Relaxed crystal structures

Ca2O (Fm-3m), relaxed in r2SCAN:
{"group": "Fm-3m", "cell": {"a": 5.992}, "sites": [["Ca", "8c", 0.25, 0.25, 0.25], ["O", "4a", 0, 0, 0]]}

Al2O (Fm-3m), relaxed in r2SCAN:
{"group": "Fm-3m", "cell": {"a": 5.672}, "sites": [["Al", "8c", 0.25, 0.25, 0.25], ["O", "4a", 0, 0, 0]]}

TiO2 (Fm-3m), relaxed in r2SCAN:
{"group": "Fm-3m", "cell": {"a": 4.794}, "sites": [["O", "8c", 0.25, 0.25, 0.25], ["Ti", "4a", 0, 0, 0]]}
